Relaxed point defects in KAlSb4 (Pnma)

Each is one defect in a periodic cell, named by the atoms that it adds and removes. Nearby atoms may have rearranged, and its site needn't be the most stable one. Unless it was free, the lattice is the bulk crystal's, which may come from another functional.

One interstitial Al atom (Al13K12Sb48, charge -1), relaxed in r2SCAN:
73
Lattice="10.5418 0 0 0 12.7398 0 0 0 18.0968" pbc="T T T"
Sb 10.229 1.015 0.949
Sb 10.202 5.277 0.934
Sb 10.17 9.512 0.888
K 7.169 7.302 1.08
K 7.259 11.66 1.072
K 7.203 3.107 1.295
Sb 3.464 11.615 1.432
Sb 3.526 3.139 1.766
Sb 3.496 7.407 1.763
Al 1.98 5.267 2.349
Al 1.967 9.555 2.279
Al 2.037 0.97 2.351
Al 4.856 11.096 3.572
Sb 6.801 9.301 3.846
Sb 6.468 5.26 4.061
Sb 6.161 0.846 4.284
Sb 4.505 3.211 4.442
Sb 4.607 7.487 4.395
Sb 9.783 3.257 4.457
Sb 10.009 7.433 4.537
Sb 9.919 11.736 4.578
Sb 1.296 5.223 4.947
Sb 1.353 9.599 4.919
Sb 1.307 1.081 4.958
Sb 4.061 12.065 5.789
Al 7.207 9.575 6.497
Al 7.248 5.318 6.629
Al 7.2 1.089 6.737
Sb 8.807 3.197 7.137
Sb 8.792 7.469 7.14
Sb 8.727 11.675 7.182
K 1.967 3.195 7.814
K 2.003 7.44 7.763
Sb 4.879 9.702 7.9
K 1.583 11.706 8.057
Sb 5.007 5.304 8.168
Sb 5.014 1.217 8.328
Sb 5.638 7.506 9.868
Sb 5.622 11.637 9.906
K 8.626 1.093 10.233
Sb 5.76 3.359 10.152
K 8.693 5.381 10.163
K 8.624 9.542 10.216
Sb 1.81 5.315 10.814
Sb 1.842 1.093 10.873
Sb 1.797 9.533 10.883
Al 3.392 3.235 11.424
Al 3.4 7.417 11.355
Al 3.358 11.665 11.387
Sb 9.387 3.196 13.117
Sb 9.339 7.428 13.106
Sb 9.359 11.7 13.1
Sb 0.749 1.041 13.513
Sb 0.752 5.309 13.468
Sb 0.701 9.534 13.513
Sb 5.939 1.071 13.592
Sb 5.99 5.267 13.616
Sb 5.988 9.514 13.557
Sb 4.03 3.219 14.034
Sb 4.076 7.417 13.961
Sb 4.074 11.666 13.972
Al 8.636 3.167 15.71
Al 8.606 7.399 15.696
Al 8.572 11.669 15.679
Sb 7.043 1.064 16.223
Sb 7.039 9.525 16.202
Sb 7.069 5.27 16.263
K 3.28 9.507 16.74
K 3.315 1.046 16.778
K 3.373 5.3 16.884
Sb 0.347 3.148 17.216
Sb 0.334 7.383 17.179
Sb 0.288 11.648 17.164

One interstitial Al atom (Al13K12Sb48, charge -3), relaxed in r2SCAN:
73
Lattice="10.5418 0 0 0 12.7398 0 0 0 18.0968" pbc="T T T"
Sb 10.29 1.048 0.905
Sb 10.276 5.29 0.919
Sb 10.282 9.554 0.918
K 7.334 11.66 1.068
K 7.264 3.232 1.209
K 7.278 7.37 1.196
Sb 3.6 11.657 1.634
Sb 3.538 3.151 1.816
Sb 3.513 7.421 1.813
Al 2.058 0.969 2.392
Al 2.013 5.274 2.422
Al 2.056 9.607 2.396
Al 5.156 11.7 3.821
Sb 6.789 1.099 3.872
Sb 6.716 9.461 3.892
Sb 6.514 5.341 4.069
Sb 4.744 3.118 4.405
Sb 4.624 7.566 4.435
Sb 9.705 3.224 4.462
Sb 9.856 7.391 4.495
Sb 9.817 11.674 4.612
Sb 1.231 1.013 4.979
Sb 1.177 5.248 4.958
Sb 1.3 9.565 5.003
Sb 3.606 11.682 5.876
Al 7.074 1.055 6.522
Al 7.101 9.525 6.536
Al 7.205 5.317 6.661
Sb 8.696 3.139 7.146
Sb 8.754 7.461 7.148
Sb 8.565 11.671 7.202
Sb 4.685 0.991 7.817
K 1.888 3.205 7.786
K 1.91 7.358 7.757
Sb 4.729 9.551 7.908
Sb 4.982 5.307 8.231
K 1.322 11.643 8.167
Sb 5.509 11.685 9.675
Sb 5.724 3.209 10.015
Sb 5.71 7.441 9.984
K 8.54 1.073 10.207
K 8.618 5.318 10.176
K 8.548 9.549 10.215
Sb 1.845 5.294 10.826
Sb 1.816 1.086 10.885
Sb 1.82 9.501 10.894
Al 3.371 11.668 11.329
Al 3.445 3.194 11.375
Al 3.44 7.395 11.385
Sb 9.383 3.197 13.11
Sb 9.371 7.425 13.11
Sb 9.358 11.683 13.096
Sb 0.736 1.036 13.518
Sb 0.772 5.289 13.469
Sb 0.728 9.533 13.522
Sb 5.992 1.066 13.573
Sb 5.999 5.278 13.569
Sb 6.002 9.491 13.573
Sb 4.107 11.672 13.927
Sb 4.065 3.2 14.005
Sb 4.071 7.418 14.01
Al 8.651 3.197 15.705
Al 8.651 7.408 15.711
Al 8.622 11.672 15.685
Sb 7.083 1.069 16.216
Sb 7.081 9.533 16.217
Sb 7.084 5.299 16.255
K 3.381 1.036 16.869
K 3.417 5.294 16.941
K 3.372 9.562 16.867
Sb 0.362 11.664 17.144
Sb 0.399 3.177 17.163
Sb 0.391 7.42 17.183

One interstitial Al atom (Al13K12Sb48, charge +2, atomic moments summing to 0.5 μB), loosely relaxed in r2SCAN:
73
Lattice="10.5418 0 0 0 12.7398 0 0 0 18.0968" pbc="T T T"
Sb 10.203 1.046 0.78
Sb 10.214 9.564 0.77
Sb 10.225 5.306 0.88
K 7.182 11.668 1.139
K 7.203 3.179 1.171
K 7.21 7.427 1.17
Sb 3.551 3.254 1.824
Sb 3.557 7.353 1.816
Sb 3.402 11.675 1.897
Al 1.955 1.235 2.368
Al 1.91 5.304 2.401
Al 1.959 9.367 2.362
Al 0.527 11.676 2.454
Sb 6.481 1.002 4.041
Sb 6.527 5.293 4.04
Sb 6.47 9.582 4.038
Sb 4.623 3.198 4.477
Sb 9.718 3.223 4.548
Sb 4.615 7.434 4.474
Sb 9.725 7.421 4.547
Sb 4.539 11.691 4.534
Sb 9.648 11.694 4.789
Sb 1.091 1.069 4.943
Sb 1.1 9.521 4.941
Sb 1.118 5.294 4.966
Al 7.102 1.08 6.672
Al 7.171 5.308 6.656
Al 7.1 9.532 6.67
Sb 8.701 3.168 7.211
Sb 8.7 7.446 7.21
Sb 8.524 11.675 7.474
K 1.808 3.207 7.902
K 1.804 7.412 7.894
K 1.763 11.673 7.908
Sb 4.78 1.096 8.049
Sb 4.78 9.526 8.05
Sb 4.859 5.315 8.064
Sb 5.581 11.679 9.782
Sb 5.596 3.184 9.856
Sb 5.592 7.436 9.86
K 8.615 1.108 10.343
K 8.619 5.311 10.278
K 8.615 9.512 10.343
Sb 1.826 1.061 10.902
Sb 1.813 5.309 10.906
Sb 1.829 9.562 10.911
Al 3.381 3.192 11.408
Al 3.377 7.427 11.413
Al 3.387 11.684 11.427
Sb 9.41 3.199 13.135
Sb 9.41 7.431 13.139
Sb 9.391 11.689 13.101
Sb 0.757 1.038 13.545
Sb 6.101 1.057 13.595
Sb 0.776 5.287 13.555
Sb 6.093 5.291 13.601
Sb 0.751 9.545 13.551
Sb 6.101 9.531 13.594
Sb 4.179 3.194 13.969
Sb 4.185 7.441 13.971
Sb 4.205 11.688 13.979
Al 8.676 3.198 15.713
Al 8.673 7.419 15.716
Al 8.641 11.681 15.673
Sb 7.126 1.071 16.262
Sb 7.116 5.306 16.267
Sb 7.125 9.546 16.26
K 3.451 1.093 16.81
K 3.516 5.309 16.792
K 3.449 9.531 16.814
Sb 0.455 11.679 17.039
Sb 0.463 3.273 17.111
Sb 0.461 7.339 17.106

One interstitial Al atom (Al13K12Sb48, charge -2, atomic moments summing to 0.4 μB), relaxed in r2SCAN:
73
Lattice="10.5418 0 0 0 12.7398 0 0 0 18.0968" pbc="T T T"
Sb 10.289 1.047 0.895
Sb 10.274 5.291 0.91
Sb 10.277 9.555 0.906
K 7.324 11.648 1.068
K 7.263 3.204 1.21
K 7.261 7.389 1.17
Sb 3.595 11.672 1.626
Sb 3.537 3.156 1.822
Sb 3.517 7.416 1.808
Al 2.047 0.981 2.385
Al 2.006 5.28 2.417
Al 2.062 9.608 2.352
Al 5.119 11.66 3.822
Sb 6.762 1.054 3.895
Sb 6.698 9.439 3.906
Sb 6.542 5.331 4.044
Sb 4.763 3.112 4.401
Sb 4.627 7.525 4.429
Sb 9.701 3.246 4.471
Sb 9.911 7.432 4.556
Sb 9.844 11.67 4.623
Sb 1.189 1.059 4.965
Sb 1.188 5.243 4.966
Sb 1.38 9.61 4.979
Sb 3.577 11.677 5.906
Al 7.126 1.042 6.534
Al 7.11 9.527 6.543
Al 7.222 5.32 6.633
Sb 8.71 3.149 7.156
Sb 8.753 7.466 7.18
Sb 8.596 11.653 7.214
K 1.892 3.19 7.793
K 1.878 7.391 7.768
Sb 4.772 1.012 7.907
Sb 4.756 9.56 7.935
Sb 4.93 5.348 8.099
K 1.314 11.664 8.216
Sb 5.522 11.663 9.738
Sb 5.627 3.213 9.863
Sb 5.685 7.367 9.962
K 8.517 1.078 10.22
K 8.637 5.299 10.175
K 8.532 9.527 10.236
Sb 1.805 5.305 10.825
Sb 1.812 1.091 10.895
Sb 1.822 9.498 10.9
Al 3.406 3.218 11.363
Al 3.425 7.381 11.385
Al 3.358 11.669 11.358
Sb 9.353 3.197 13.107
Sb 9.363 7.427 13.116
Sb 9.362 11.678 13.092
Sb 0.715 1.044 13.521
Sb 0.744 5.283 13.47
Sb 0.728 9.528 13.528
Sb 6.01 1.053 13.568
Sb 6.03 5.291 13.603
Sb 6.002 9.503 13.574
Sb 4.11 11.678 13.943
Sb 4.099 3.202 13.969
Sb 4.088 7.411 14.002
Al 8.654 3.191 15.71
Al 8.656 7.413 15.717
Al 8.624 11.673 15.683
Sb 7.081 1.067 16.214
Sb 7.081 9.536 16.215
Sb 7.095 5.298 16.272
K 3.381 1.046 16.857
K 3.425 5.287 16.929
K 3.376 9.562 16.856
Sb 0.366 11.665 17.136
Sb 0.404 3.178 17.162
Sb 0.4 7.419 17.179

One interstitial Sb atom (Al12K12Sb49, charge +1), loosely relaxed in r2SCAN:
73
Lattice="10.5418 0 0 0 12.7398 0 0 0 18.0968" pbc="T T T"
K 6.4 11.688 0.62
Sb 9.962 1.023 1.131
K 6.993 3.197 1.056
K 6.987 7.418 1.06
Sb 9.972 9.588 1.124
Sb 9.936 5.341 1.206
Sb 3.32 3.195 1.755
Sb 3.362 7.422 1.756
Sb 3.262 11.667 1.775
Al 1.81 1.064 2.399
Al 1.812 5.319 2.397
Al 1.821 9.523 2.405
Sb 8.852 11.667 2.781
Sb 6.498 9.545 3.937
Sb 6.359 1.097 3.972
Sb 6.4 5.275 4.008
Sb 4.413 3.223 4.41
Sb 4.547 7.439 4.37
Sb 4.531 11.661 4.356
Sb 9.983 3.172 4.626
Sb 9.89 7.462 4.591
Sb 1.285 5.326 5.035
Sb 1.56 1.231 5.082
Sb 1.487 9.334 5.076
Sb 10.405 11.685 5.134
Al 7.187 1.104 6.557
Al 7.209 5.298 6.585
Al 7.199 9.52 6.557
Sb 8.76 3.181 7.194
Sb 8.742 7.43 7.193
Sb 8.626 11.685 7.314
K 1.924 3.22 7.931
K 1.928 7.394 7.942
K 2.075 11.673 7.996
Sb 4.969 1.08 8.109
Sb 4.966 5.296 8.1
Sb 4.96 9.549 8.08
Sb 5.693 3.188 9.923
Sb 5.689 7.43 9.89
Sb 5.676 11.67 9.903
K 8.711 5.306 10.217
K 8.694 1.088 10.288
K 8.691 9.542 10.291
Sb 1.863 5.308 10.762
Sb 1.85 1.047 10.867
Sb 1.841 9.566 10.87
Al 3.395 3.186 11.357
Al 3.402 7.433 11.35
Al 3.419 11.672 11.425
Sb 9.479 3.223 13.097
Sb 9.45 7.402 13.078
Sb 9.428 11.699 13.146
Sb 0.879 5.301 13.419
Sb 0.805 1.047 13.515
Sb 6.048 1.087 13.524
Sb 5.967 5.293 13.504
Sb 0.772 9.53 13.51
Sb 6.072 9.503 13.519
Sb 4.084 3.188 13.942
Sb 4.106 7.459 13.934
Sb 4.215 11.68 13.994
Al 8.668 7.31 15.643
Al 8.655 3.309 15.651
Al 8.642 11.689 15.714
Sb 6.986 5.313 16.145
Sb 7.14 1.138 16.154
Sb 7.162 9.483 16.154
K 3.122 1.13 16.742
K 3.106 9.487 16.74
K 3.568 5.303 16.807
Sb 0.367 6.756 17.04
Sb 0.335 3.817 17.1
Sb 0.226 11.691 17.391

One interstitial Sb atom (Al12K12Sb49, charge +3), relaxed in r2SCAN:
73
Lattice="10.5418 0 0 0 12.7398 0 0 0 18.0968" pbc="T T T"
K 6.319 11.526 0.475
Sb 10.072 5.345 1.05
K 6.996 7.439 1.045
Sb 10.032 9.566 1.019
Sb 10.224 0.957 1.061
K 7.012 3.181 1.083
Sb 3.39 3.204 1.715
Sb 3.386 7.446 1.745
Sb 3.307 11.665 1.845
Al 1.879 5.318 2.403
Al 1.824 9.524 2.387
Al 1.958 1.092 2.501
Sb 8.459 11.977 2.844
Sb 6.478 5.373 4.023
Sb 6.524 9.606 4.022
Sb 6.436 0.972 4.219
Sb 4.578 3.262 4.3
Sb 4.553 7.478 4.345
Sb 4.494 11.616 4.457
Sb 9.905 3.21 4.637
Sb 9.904 7.395 4.626
Sb 1.312 5.273 5.034
Sb 1.357 9.421 5.03
Sb 1.423 1.239 5.122
Sb 10.21 11.747 5.087
Al 7.173 5.324 6.648
Al 7.188 9.525 6.655
Al 7.215 1.11 6.803
Sb 8.759 3.238 7.239
Sb 8.746 7.426 7.221
Sb 8.646 11.666 7.414
K 1.874 3.238 8.024
K 1.883 7.392 7.978
K 2.006 11.664 8.005
Sb 4.907 5.3 8.112
Sb 4.929 9.54 8.124
Sb 4.904 1.089 8.16
Sb 5.639 7.407 9.925
Sb 5.632 11.673 9.937
Sb 5.64 3.209 9.951
K 8.661 5.315 10.31
K 8.639 1.103 10.373
K 8.65 9.508 10.355
Sb 1.79 1.057 10.898
Sb 1.794 5.298 10.913
Sb 1.788 9.544 10.899
Al 3.352 3.177 11.414
Al 3.354 7.422 11.386
Al 3.343 11.67 11.417
Sb 9.409 11.68 13.145
Sb 9.419 3.201 13.175
Sb 9.415 7.402 13.151
Sb 5.974 1.05 13.515
Sb 5.973 9.522 13.456
Sb 0.764 1.035 13.557
Sb 0.785 5.283 13.572
Sb 5.967 5.288 13.567
Sb 0.752 9.521 13.554
Sb 4.08 3.186 13.985
Sb 4.081 7.445 13.951
Sb 4.112 11.674 13.977
Al 8.51 3.227 15.686
Al 8.566 7.366 15.681
Al 8.546 11.672 15.669
Sb 7.03 9.493 16.081
Sb 7.011 1.076 16.157
Sb 6.952 5.307 16.231
K 3.179 1.089 16.722
K 3.187 9.521 16.711
K 3.246 5.334 16.761
Sb 0.201 7.426 17.279
Sb 0.221 11.634 17.261
Sb 0.092 3.186 17.365

One interstitial Sb atom (Al12K12Sb49, charge -1), loosely relaxed in r2SCAN:
73
Lattice="10.5418 0 0 0 12.7398 0 0 0 18.0968" pbc="T T T"
K 6.534 3.255 0.755
Sb 10.009 1.013 1.009
Sb 10.134 9.573 0.959
Sb 9.916 5.276 1.13
K 7.054 7.488 1.214
K 7.07 11.642 1.225
Sb 3.277 3.188 1.831
Sb 3.382 7.381 1.812
Sb 3.427 11.712 1.796
Al 1.81 1.034 2.405
Al 1.768 5.308 2.435
Al 1.917 9.562 2.368
Sb 8.703 2.987 3.169
Sb 6.541 1.059 4.015
Sb 6.543 5.209 3.987
Sb 6.221 9.528 4.1
Sb 4.543 3.191 4.412
Sb 4.328 7.362 4.518
Sb 4.397 11.675 4.488
Sb 10.087 7.483 4.622
Sb 9.964 11.742 4.58
Sb 1.465 9.605 5.017
Sb 1.535 0.87 5.096
Sb 1.641 5.56 5.126
Sb 10.429 3.246 5.209
Al 7.291 1.052 6.608
Al 7.293 5.291 6.587
Al 7.231 9.544 6.585
Sb 8.8 7.436 7.171
Sb 8.799 11.653 7.182
Sb 8.729 3.174 7.459
K 1.936 7.521 7.943
K 1.957 11.64 7.941
K 2.112 3.197 7.964
Sb 5.001 1.048 8.096
Sb 5.018 5.341 8.099
Sb 5 9.557 8.134
Sb 5.643 3.187 9.93
Sb 5.673 7.438 9.963
Sb 5.669 11.684 9.951
K 8.678 9.552 10.222
K 8.655 1.043 10.321
K 8.658 5.348 10.317
Sb 1.818 1.062 10.893
Sb 1.82 5.323 10.892
Sb 1.82 9.565 10.877
Al 3.374 3.192 11.423
Al 3.384 7.451 11.412
Al 3.388 11.68 11.416
Sb 9.403 11.677 13.14
Sb 9.408 3.21 13.179
Sb 9.416 7.474 13.173
Sb 0.763 1.045 13.543
Sb 6.021 1.038 13.577
Sb 0.776 5.314 13.55
Sb 6.004 5.308 13.559
Sb 6.025 9.539 13.624
Sb 0.799 9.56 13.552
Sb 4.12 3.193 14.003
Sb 4.099 7.451 14.001
Sb 4.111 11.687 14.006
Al 8.687 11.656 15.74
Al 8.62 3.204 15.755
Al 8.691 7.472 15.768
Sb 7.087 1.035 16.214
Sb 7.069 5.363 16.188
Sb 7.084 9.565 16.27
K 3.233 1.055 16.841
K 3.228 5.33 16.828
K 3.341 9.529 16.883
Sb 0.394 11.596 17.197
Sb 0.341 7.432 17.312
Sb 0.223 3.217 17.401

One interstitial Sb atom (Al12K12Sb49, charge -3), relaxed in r2SCAN:
73
Lattice="10.5418 0 0 0 12.7398 0 0 0 18.0968" pbc="T T T"
Sb 10.115 9.584 0.835
Sb 10.104 1.097 0.93
Sb 10.187 5.343 0.99
K 7.003 11.755 1.103
K 7.099 7.377 1.245
K 7.18 3.227 1.414
Sb 3.45 7.458 1.462
Sb 3.523 3.207 1.803
Sb 3.381 11.77 1.831
Al 1.918 9.519 2.264
Al 1.873 1.164 2.372
Al 2.048 5.386 2.378
Sb 4.652 9.09 3.707
Sb 7.463 9.722 3.827
Sb 6.486 0.916 4.1
Sb 6.294 5.414 4.241
Sb 4.57 3.136 4.485
Sb 9.835 3.307 4.538
Sb 9.773 7.399 4.524
Sb 9.909 11.747 4.608
Sb 4.199 12.043 4.575
Sb 1.226 9.451 4.881
Sb 1.278 1.167 4.977
Sb 1.443 5.317 4.99
Sb 4.267 7.027 5.569
Al 7.317 9.525 6.478
Al 7.273 1.008 6.668
Al 7.227 5.212 6.71
Sb 8.834 3.131 7.205
Sb 8.764 7.366 7.209
Sb 8.834 11.639 7.274
Sb 4.89 9.387 7.701
K 1.987 11.675 7.735
K 1.943 3.191 7.793
K 1.721 7.416 7.92
Sb 4.997 1.1 8.172
Sb 4.953 5.214 8.21
Sb 5.583 7.512 9.787
Sb 5.618 11.617 9.845
Sb 5.696 3.109 10.108
K 8.616 1.025 10.2
K 8.596 5.293 10.188
K 8.604 9.55 10.181
Sb 1.788 1.062 10.82
Sb 1.814 5.316 10.858
Sb 1.767 9.587 10.866
Al 3.365 7.476 11.337
Al 3.394 11.697 11.33
Al 3.352 3.17 11.415
Sb 9.37 3.213 13.129
Sb 9.297 7.424 13.11
Sb 9.3 11.706 13.101
Sb 0.72 1.027 13.467
Sb 0.734 5.322 13.507
Sb 0.657 9.545 13.493
Sb 5.945 1.088 13.594
Sb 5.918 5.266 13.627
Sb 6.005 9.567 13.56
Sb 4.07 7.481 13.932
Sb 4.066 11.699 13.944
Sb 3.972 3.189 14.031
Al 8.606 3.214 15.727
Al 8.562 7.42 15.711
Al 8.583 11.722 15.699
Sb 7.037 9.573 16.223
Sb 7.034 1.104 16.253
Sb 7.006 5.301 16.265
K 3.295 5.322 16.812
K 3.264 9.59 16.782
K 3.338 1.082 16.922
Sb 0.305 3.225 17.241
Sb 0.292 7.424 17.172
Sb 0.312 11.746 17.176

One interstitial Sb atom (Al12K12Sb49, charge +2, atomic moments summing to 0.4 μB), relaxed in r2SCAN:
73
Lattice="10.5418 0 0 0 12.7398 0 0 0 18.0968" pbc="T T T"
K 6.366 11.58 0.553
Sb 10.073 5.356 1.007
Sb 10.022 9.517 0.963
Sb 10.171 0.936 1.083
K 7.019 3.175 1.101
K 7.012 7.418 1.089
Sb 3.386 3.212 1.775
Sb 3.388 7.456 1.762
Sb 3.295 11.653 1.831
Al 1.859 5.326 2.394
Al 1.796 9.525 2.387
Al 1.936 1.082 2.476
Sb 8.566 11.812 2.894
Sb 6.452 5.311 4.018
Sb 6.552 9.639 4.049
Sb 6.421 1.052 4.063
Sb 4.601 7.477 4.341
Sb 4.456 3.287 4.417
Sb 4.516 11.675 4.431
Sb 9.901 3.204 4.627
Sb 9.81 7.449 4.604
Sb 1.244 5.332 5.012
Sb 1.358 9.375 5.037
Sb 1.455 1.253 5.111
Sb 10.271 11.734 5.138
Al 7.17 5.32 6.631
Al 7.181 1.105 6.673
Al 7.197 9.538 6.681
Sb 8.734 3.212 7.224
Sb 8.733 7.424 7.233
Sb 8.634 11.699 7.419
K 1.873 3.25 7.992
K 1.885 7.396 7.974
K 2.027 11.666 7.999
Sb 4.912 1.09 8.133
Sb 4.908 5.305 8.111
Sb 4.924 9.545 8.132
Sb 5.633 3.203 9.942
Sb 5.635 7.411 9.929
Sb 5.625 11.686 9.935
K 8.643 1.107 10.349
K 8.665 5.299 10.287
K 8.65 9.518 10.348
Sb 1.793 1.063 10.893
Sb 1.793 5.3 10.906
Sb 1.789 9.545 10.899
Al 3.354 3.183 11.414
Al 3.353 7.423 11.395
Al 3.343 11.674 11.418
Sb 9.388 7.406 13.125
Sb 9.391 11.682 13.145
Sb 9.413 3.195 13.178
Sb 5.967 1.051 13.527
Sb 0.735 9.517 13.547
Sb 5.98 9.524 13.491
Sb 0.761 1.028 13.55
Sb 0.772 5.293 13.562
Sb 5.971 5.284 13.577
Sb 4.072 3.189 13.99
Sb 4.084 7.442 13.961
Sb 4.104 11.673 13.982
Al 8.537 3.22 15.705
Al 8.586 7.372 15.677
Al 8.556 11.676 15.685
Sb 7.038 9.499 16.12
Sb 7.012 1.08 16.166
Sb 6.976 5.307 16.234
K 3.209 9.523 16.74
K 3.189 1.088 16.76
K 3.278 5.319 16.795
Sb 0.269 7.374 17.201
Sb 0.228 11.635 17.268
Sb 0.12 3.167 17.374

One interstitial Sb atom (Al12K12Sb49, charge -2, atomic moments summing to 0.5 μB), loosely relaxed in r2SCAN:
73
Lattice="10.5418 0 0 0 12.7398 0 0 0 18.0968" pbc="T T T"
Sb 10.078 9.605 0.828
Sb 10.077 1.116 0.914
Sb 10.241 5.383 1.004
K 6.977 11.749 1.075
K 7.116 7.38 1.232
K 7.179 3.222 1.419
Sb 3.451 7.554 1.507
Sb 3.511 3.218 1.792
Sb 3.326 11.781 1.775
Al 1.837 1.184 2.339
Al 1.846 9.572 2.28
Al 2.085 5.415 2.412
Sb 4.738 9.017 3.733
Sb 7.497 9.733 3.833
Sb 6.435 0.848 4.082
Sb 6.226 5.372 4.248
Sb 4.496 3.095 4.486
Sb 9.9 3.287 4.527
Sb 9.8 7.4 4.523
Sb 4.155 11.927 4.504
Sb 9.874 11.739 4.606
Sb 1.197 9.482 4.91
Sb 1.262 1.139 4.953
Sb 1.498 5.333 5.02
Sb 4.274 7.002 5.611
Al 7.316 9.516 6.499
Al 7.251 0.98 6.641
Al 7.237 5.194 6.7
Sb 8.828 3.097 7.167
Sb 8.763 7.352 7.195
Sb 8.828 11.633 7.276
K 1.934 3.182 7.791
Sb 4.907 9.42 7.787
K 1.962 11.676 7.761
K 1.71 7.434 7.945
Sb 4.982 1.097 8.147
Sb 4.991 5.203 8.236
Sb 5.601 7.502 9.828
Sb 5.603 11.61 9.822
Sb 5.705 3.062 10.11
K 8.641 1.013 10.19
K 8.611 5.277 10.181
K 8.613 9.541 10.191
Sb 1.79 1.066 10.829
Sb 1.82 5.307 10.848
Sb 1.768 9.579 10.869
Al 3.383 11.693 11.333
Al 3.36 3.167 11.418
Al 3.359 7.467 11.351
Sb 9.369 3.212 13.127
Sb 9.315 7.424 13.099
Sb 9.303 11.708 13.099
Sb 0.716 1.033 13.474
Sb 0.739 5.314 13.495
Sb 0.66 9.551 13.496
Sb 5.963 1.104 13.605
Sb 5.929 5.286 13.619
Sb 5.999 9.565 13.561
Sb 4.067 7.483 13.946
Sb 4.081 11.713 13.937
Sb 3.999 3.203 14.033
Al 8.615 3.227 15.726
Al 8.576 7.431 15.7
Al 8.579 11.726 15.693
Sb 7.039 9.576 16.218
Sb 7.043 1.114 16.259
Sb 7.018 5.315 16.258
K 3.319 5.349 16.831
K 3.27 9.625 16.759
K 3.335 1.107 16.886
Sb 0.315 3.25 17.244
Sb 0.303 7.457 17.17
Sb 0.305 11.76 17.174

K in place of one Al atom (Al11K13Sb48, charge +2, atomic moments summing to 0.9 μB), relaxed in r2SCAN:
72
Lattice="10.5418 0 0 0 12.7398 0 0 0 18.0968" pbc="T T T"
Sb 9.8 1.157 0.19
Sb 10.398 9.504 0.826
Sb 10.188 5.19 0.873
K 7.043 3.238 1.247
K 7.223 7.461 1.224
K 7.522 11.59 1.283
Sb 4.249 10.846 1.769
Sb 3.556 6.981 1.897
K 1.452 12.413 2.116
Al 2.131 9.187 2.327
Al 1.754 5.115 2.575
Sb 2.813 2.627 2.785
Sb 6.507 1.035 4.095
Sb 6.452 5.287 4.111
Sb 6.359 9.543 4.135
Sb 4.5 11.758 4.451
Sb 9.538 3.403 4.636
Sb 4.507 7.373 4.567
Sb 9.682 7.662 4.553
Sb 9.913 11.847 4.604
Sb 4.695 3.144 4.884
Sb 1.25 9.595 4.892
Sb 1.14 1.514 5.016
Sb 0.909 5.463 5.063
Al 7.184 1.078 6.71
Al 7.141 5.361 6.719
Al 7.169 9.623 6.737
Sb 8.696 7.506 7.222
Sb 8.818 11.735 7.209
Sb 8.664 3.231 7.321
K 1.91 11.75 7.829
K 1.849 7.533 7.876
K 1.832 3.315 7.99
Sb 4.849 5.393 8.134
Sb 4.897 1.061 8.158
Sb 4.909 9.653 8.185
Sb 5.582 3.241 9.911
Sb 5.612 7.488 9.95
Sb 5.647 11.732 10.019
K 8.639 1.102 10.255
K 8.618 5.378 10.27
K 8.643 9.57 10.276
Sb 1.795 1.08 10.884
Sb 1.79 5.354 10.887
Sb 1.796 9.601 10.881
Al 3.331 3.217 11.424
Al 3.341 7.477 11.415
Al 3.352 11.714 11.453
Sb 9.324 3.222 13.034
Sb 9.341 7.455 13.125
Sb 9.33 11.692 13.052
Sb 0.672 1.067 13.501
Sb 0.697 5.301 13.509
Sb 0.704 9.56 13.512
Sb 6.026 1.049 13.581
Sb 6.016 5.304 13.608
Sb 6.021 9.538 13.624
Sb 4.123 3.187 13.993
Sb 4.099 7.446 13.981
Sb 4.129 11.698 14.027
Al 8.615 3.245 15.614
Al 8.579 11.635 15.621
Al 8.626 7.431 15.712
Sb 7.136 1.081 16.294
Sb 7.063 5.317 16.271
Sb 7.063 9.538 16.287
K 3.432 5.333 16.768
K 3.373 9.439 16.76
K 3.457 1.027 16.858
Sb 0.465 3.313 16.945
Sb 0.422 11.605 16.959
Sb 0.386 7.318 17.156

K in place of one Al atom (Al11K13Sb48, charge -2), relaxed in r2SCAN:
72
Lattice="10.5418 0 0 0 12.7398 0 0 0 18.0968" pbc="T T T"
Sb 9.46 1.071 0.239
Sb 10.22 5.266 0.914
Sb 10.241 9.611 0.889
K 7.12 3.302 1.301
K 7.151 7.425 1.275
K 7.184 11.551 1.335
Sb 3.684 3.289 1.65
Sb 3.774 11.502 1.651
Sb 3.426 7.423 1.828
K 1.38 0.967 2.249
Al 2.017 5.219 2.344
Al 2.03 9.635 2.337
Sb 6.432 1.065 4.136
Sb 6.448 5.283 4.153
Sb 6.534 9.523 4.154
Sb 4.455 3.187 4.354
Sb 4.53 11.668 4.351
Sb 4.57 7.45 4.452
Sb 9.948 7.448 4.555
Sb 10.115 3.059 4.763
Sb 10.074 11.83 4.795
Sb 1.356 5.289 4.981
Sb 1.323 9.564 4.97
Sb 1.519 1.031 5.48
Al 7.189 1.056 6.713
Al 7.239 5.319 6.702
Al 7.25 9.509 6.716
Sb 8.863 7.411 7.212
Sb 8.749 3.178 7.282
Sb 8.733 11.669 7.309
K 2.01 7.429 7.784
K 1.892 3.264 8.007
K 1.885 11.586 8.024
Sb 4.983 5.326 8.217
Sb 4.978 9.524 8.197
Sb 4.94 1.072 8.251
Sb 5.628 3.188 10.082
Sb 5.643 7.432 10.053
Sb 5.611 11.667 10.054
K 8.608 1.072 10.216
K 8.634 5.34 10.192
K 8.629 9.523 10.213
Sb 1.78 5.338 10.841
Sb 1.77 1.066 10.901
Sb 1.766 9.531 10.851
Al 3.326 7.438 11.438
Al 3.305 3.205 11.464
Al 3.301 11.663 11.46
Sb 9.285 3.249 13.002
Sb 9.268 11.663 12.995
Sb 9.323 7.439 13.12
Sb 5.894 1.062 13.375
Sb 0.587 1.056 13.491
Sb 0.696 5.289 13.469
Sb 0.671 9.561 13.475
Sb 5.906 9.531 13.648
Sb 5.886 5.321 13.66
Sb 4.019 3.172 14.043
Sb 3.956 7.458 14.048
Sb 4.043 11.721 14.028
Al 8.582 3.245 15.593
Al 8.572 11.643 15.585
Al 8.622 7.438 15.718
Sb 7.134 1.074 16.155
Sb 7.051 5.335 16.267
Sb 7.055 9.544 16.26
K 3.409 5.338 16.92
K 3.392 9.533 16.914
K 3.497 1.051 16.969
Sb 0.319 11.668 17.045
Sb 0.319 3.216 17.069
Sb 0.346 7.424 17.209
